Relaxed structures from a DFT study of interstitial F in amorphous In-Ga oxide (In:Ga = 1:1)

They can include metastable forms and reference structures, such as a clean host or a free molecule. Learned potentials proposed many of the starting structures, and made any amorphous part.

A periodic cell (FGa36In36O108, charge -1), relaxed in r2SCAN:
181
Lattice="13.2056 0 0 0 13.2056 0 0 0 13.2056" pbc="T T T"
Ga 1.819 6.424 0.119
In 0.996 3.258 0.544
In 10.573 4.612 0.456
O 6.423 8.386 0.559
Ga 12.54 8.85 0.562
O 4.433 3.156 0.774
O 7.176 3.361 0.767
Ga 5.798 4.519 0.822
O 9.072 6.279 0.876
Ga 2.454 9.323 1.015
O 2.91 7.543 1.114
In 6.562 12.715 1.056
O 9.677 2.628 1.202
O 11.808 11.105 1.32
O 1.593 5.104 1.384
O 1.682 11.959 1.457
O 4.532 0.085 1.589
O 0.719 9.473 1.614
In 11.317 1.464 1.66
Ga 7.555 9.364 1.67
O 2.101 1.884 1.83
O 9.348 9.083 1.834
O 7.774 11.194 1.765
O 5.366 5.895 1.921
O 3.939 9.948 1.88
Ga 3.943 1.83 2.025
In 4.885 7.977 2.005
Ga 10.113 7.288 2.078
O 11.771 8.15 2.067
O 11.124 5.489 2.216
In 9.823 11.134 2.317
O 12.84 2.804 2.389
Ga 0.13 11.598 2.383
O 10.128 0.028 2.641
In 8.051 2.605 2.566
O 6.97 0.856 2.735
In 3.608 11.779 2.745
O 12.842 0.15 2.948
Ga 0.82 1.573 3.132
O 6.535 8.849 3.114
In 2.292 5.856 3.3
Ga 13.018 8.747 3.322
O 6.891 4.222 3.358
In 12.005 4.385 3.677
Ga 5.437 5.454 3.725
O 4.396 1.844 3.844
O 4.045 7.141 3.811
O 9.348 7.076 3.761
O 0.976 7.444 3.797
O 3.839 4.503 3.908
O 13.182 10.546 3.874
O 9.527 3.345 3.963
In 8.515 5.236 4.122
Ga 5.856 0.716 4.202
O 2.275 12.375 4.236
F 2.734 9.764 4.3
O 5.06 12.214 4.382
O 0.748 4.882 4.535
O 10.392 11.068 4.46
In 11.151 13.117 4.456
O 1.54 1.905 4.751
O 6.651 6.525 4.78
Ga 7.101 8.346 4.757
O 11.865 8.588 4.935
O 11.974 2.684 4.996
O 11.443 5.826 5.202
Ga 4.038 3.264 5.308
Ga 10.253 7.651 5.298
O 7.649 11.756 5.252
Ga 2.561 0.558 5.457
Ga 10.187 2.556 5.512
In 3.902 8.306 5.54
O 8.689 8.927 5.471
O 9.636 0.79 5.61
In 0.125 6.775 5.6
Ga 12.112 10.454 5.571
Ga 1.898 11.022 5.558
O 6.73 1.261 5.741
O 5.777 9.313 5.724
Ga 5.922 11.177 5.667
O 12.448 12.364 5.828
Ga 9.142 10.67 5.851
O 5.681 3.853 5.979
In 0.676 3.388 6.058
O 8.732 5.264 6.121
O 2.261 7.167 6.346
Ga 8.071 0.124 6.412
O 3.722 1.637 6.372
O 2.781 4.107 6.524
O 0.554 10.134 6.461
O 3.199 10.165 6.735
In 6.767 5.636 6.793
O 2.039 12.583 6.795
O 4.803 6.68 6.958
O 10.779 10.321 7.03
In 10.61 5.171 7.114
O 10.369 7.341 7.084
Ga 6.585 2.67 7.157
O 10.179 3.093 7.225
Ga 3.194 5.767 7.258
O 5.635 11.753 7.426
O 0.368 1.922 7.498
O 12.852 4.713 7.545
O 13.198 7.648 7.519
O 8.692 11.758 7.46
In 13.099 13.144 7.62
In 1.708 8.897 7.769
O 7.854 1.274 8.031
O 7.337 7.243 8.052
Ga 3.513 1.993 8.192
O 7.188 4.157 8.211
In 3.595 11.769 8.163
O 11.061 0.048 8.387
In 11.414 8.576 8.383
O 5.275 2.378 8.463
Ga 10.334 11.573 8.532
In 5.451 7.95 8.686
In 9.811 1.75 8.796
O 2.503 5.664 8.947
O 3.442 8.418 8.87
In 7.111 11.223 8.887
O 10.059 5.686 9.034
In 0.449 6.127 8.977
In 13.062 3.137 9.128
O 3.514 0.399 9.188
Ga 8.74 6.997 9.186
O 2.276 2.772 9.313
O 0.846 12.404 9.31
O 9.67 8.511 9.557
O 11.568 10.501 9.594
O 6.389 9.514 9.745
O 1.167 9.605 9.728
O 11.008 3.246 9.812
In 6.301 1.352 9.89
O 5.325 6.318 9.938
O 12.453 7.478 9.931
O 9.016 11.367 9.973
In 6.463 4.627 10.137
Ga 0.054 10.987 10.144
O 3.986 11.052 10.091
In 1.766 0.916 10.433
O 0.567 4.634 10.447
O 6.769 12.636 10.407
O 13.035 1.533 10.468
Ga 2.471 4.374 10.46
Ga 10.052 4.821 10.623
In 3.007 9.31 10.701
O 9.579 1.023 10.847
O 7.295 2.878 10.784
O 8.218 5.928 10.751
O 4.353 4.036 10.92
In 9.843 9.732 11.207
Ga 8.695 12.669 11.377
In 4.557 12.48 11.462
In 11.405 2.074 11.611
Ga 4.505 6.399 11.569
Ga 12.1 7.204 11.644
O 5.024 1.275 11.655
O 2.734 5.913 11.821
O 4.472 8.265 11.777
O 10.991 5.83 11.907
In 6.164 9.542 11.886
O 9.708 3.639 12.003
O 8.149 8.858 12
O 13.136 11.453 11.983
O 2.555 13.005 11.991
O 2.194 2.819 12.052
Ga 4.046 2.72 12.181
O 11.43 8.848 12.322
O 9.908 11.522 12.391
In 8.237 2.324 12.539
O 5.98 5.631 12.507
In 7.779 6.889 12.624
O 2.331 10.083 12.553
O 5.676 11.355 12.794
Ga 1.591 11.752 12.835
O 7.875 0.313 12.861
O 0.288 7.372 12.89
Ga 11.588 11.988 12.888
O 11.779 0.564 13.076
O 12.242 3.314 13.095

A periodic cell (FGa36In36O108, charge -1), relaxed in HSE06:
181
Lattice="13.2056 0 0 0 13.2056 0 0 0 13.2056" pbc="T T T"
Ga 1.839 6.422 0.123
In 10.595 4.609 0.448
In 0.998 3.274 0.55
Ga 12.549 8.778 0.544
O 6.416 8.409 0.56
O 4.462 3.138 0.766
O 7.194 3.404 0.777
Ga 5.793 4.531 0.822
O 9.1 6.295 0.845
Ga 2.446 9.345 1.005
In 6.581 12.728 1.048
O 2.925 7.574 1.076
O 9.677 2.635 1.222
O 11.782 11.137 1.325
O 1.613 5.114 1.397
O 1.659 11.945 1.45
O 4.541 0.088 1.593
O 0.702 9.451 1.584
In 11.303 1.459 1.667
Ga 7.545 9.372 1.681
O 2.099 1.904 1.839
O 7.775 11.2 1.759
O 5.357 5.905 1.922
O 9.333 9.082 1.862
O 3.918 9.962 1.892
Ga 3.944 1.833 2.026
In 4.875 7.988 2.002
Ga 10.1 7.278 2.086
O 11.759 8.137 2.057
O 11.125 5.474 2.21
In 9.818 11.126 2.325
O 12.822 2.802 2.384
Ga 0.104 11.609 2.376
O 10.138 0.016 2.646
In 8.042 2.637 2.572
O 6.97 0.885 2.719
In 3.617 11.793 2.745
O 12.84 0.156 2.958
Ga 0.807 1.586 3.129
O 6.532 8.828 3.112
In 2.29 5.851 3.325
Ga 13.01 8.743 3.305
O 6.893 4.248 3.367
In 12.017 4.407 3.678
Ga 5.438 5.473 3.722
O 4.404 1.854 3.84
O 9.357 7.043 3.773
O 4.033 7.153 3.804
O 0.958 7.434 3.789
O 13.158 10.537 3.847
O 3.849 4.521 3.927
O 9.488 3.345 3.992
Ga 5.864 0.725 4.192
In 8.5 5.229 4.175
O 2.304 12.368 4.247
F 2.737 9.752 4.331
O 5.086 12.218 4.364
O 0.746 4.894 4.543
O 10.383 11.054 4.453
In 11.142 13.083 4.452
O 1.512 1.899 4.755
O 6.636 6.527 4.807
Ga 7.091 8.342 4.762
O 11.862 8.581 4.926
O 11.977 2.736 4.994
O 11.449 5.827 5.215
Ga 4.044 3.276 5.32
Ga 10.256 7.645 5.303
O 7.664 11.748 5.256
Ga 2.542 0.566 5.462
Ga 10.203 2.556 5.509
In 3.912 8.298 5.544
O 8.684 8.915 5.469
O 9.661 0.789 5.603
In 0.118 6.793 5.596
Ga 12.122 10.439 5.566
Ga 1.918 11.025 5.574
O 6.74 1.245 5.735
O 5.766 9.324 5.702
Ga 5.936 11.185 5.658
O 12.439 12.351 5.823
Ga 9.146 10.655 5.851
O 5.688 3.836 6.004
In 0.671 3.397 6.063
O 8.715 5.273 6.163
O 2.271 7.185 6.345
Ga 8.092 0.126 6.403
O 3.693 1.655 6.37
O 0.568 10.121 6.438
O 2.772 4.131 6.505
In 6.751 5.629 6.826
O 3.203 10.172 6.758
O 2.036 12.584 6.792
O 4.804 6.688 6.974
O 10.779 10.307 7.019
In 10.608 5.169 7.119
O 10.386 7.335 7.087
Ga 6.589 2.647 7.172
O 10.189 3.094 7.219
Ga 3.193 5.777 7.254
O 5.649 11.738 7.422
O 0.346 1.931 7.499
O 0.008 7.647 7.514
O 8.695 11.753 7.453
O 12.852 4.709 7.555
In 13.088 13.154 7.597
In 1.713 8.901 7.769
O 7.891 1.29 8.01
O 7.324 7.231 8.086
Ga 3.521 1.961 8.201
O 7.125 4.15 8.245
In 3.625 11.759 8.153
O 11.061 0.032 8.368
In 11.417 8.558 8.389
O 5.295 2.264 8.454
Ga 10.337 11.557 8.52
In 5.447 7.95 8.714
In 9.84 1.737 8.779
O 2.51 5.662 8.941
O 3.444 8.431 8.877
In 7.125 11.23 8.885
O 10.023 5.654 9.031
In 0.469 6.116 8.958
In 13.066 3.14 9.135
O 3.459 0.366 9.165
Ga 8.73 6.98 9.211
O 2.295 2.753 9.32
O 0.784 12.418 9.3
O 9.698 8.467 9.586
O 11.571 10.476 9.57
O 6.38 9.536 9.74
O 1.181 9.632 9.716
O 11.015 3.233 9.811
In 6.333 1.361 9.932
O 12.478 7.459 9.913
O 5.329 6.327 9.961
O 9.031 11.343 9.956
Ga 0.038 10.986 10.134
O 3.992 11.072 10.092
In 6.458 4.639 10.171
In 1.744 0.886 10.397
O 0.586 4.633 10.423
O 6.827 12.652 10.393
O 13.048 1.558 10.486
Ga 2.483 4.365 10.461
Ga 10.061 4.798 10.621
In 3.01 9.339 10.691
O 9.594 1.021 10.821
O 7.268 2.894 10.844
O 8.215 5.923 10.776
O 4.364 4.02 10.908
In 9.837 9.72 11.206
Ga 8.701 12.678 11.351
In 4.519 12.479 11.483
O 4.991 1.258 11.628
In 11.41 2.073 11.613
Ga 4.506 6.437 11.582
Ga 12.102 7.183 11.617
O 2.756 5.911 11.83
O 4.479 8.3 11.755
O 11.009 5.802 11.889
In 6.169 9.56 11.881
O 9.727 3.62 12.009
O 8.137 8.854 11.988
O 13.115 11.466 11.972
O 2.521 13.006 11.976
O 2.202 2.864 12.074
Ga 4.043 2.72 12.174
O 11.437 8.823 12.306
O 9.904 11.518 12.359
O 5.971 5.66 12.522
O 2.327 10.101 12.542
In 8.246 2.339 12.572
In 7.778 6.899 12.631
O 7.879 0.332 12.848
O 5.687 11.378 12.775
Ga 1.562 11.755 12.829
O 0.285 7.326 12.876
Ga 11.57 11.992 12.887
O 11.738 0.57 13.08
O 12.256 3.316 13.089
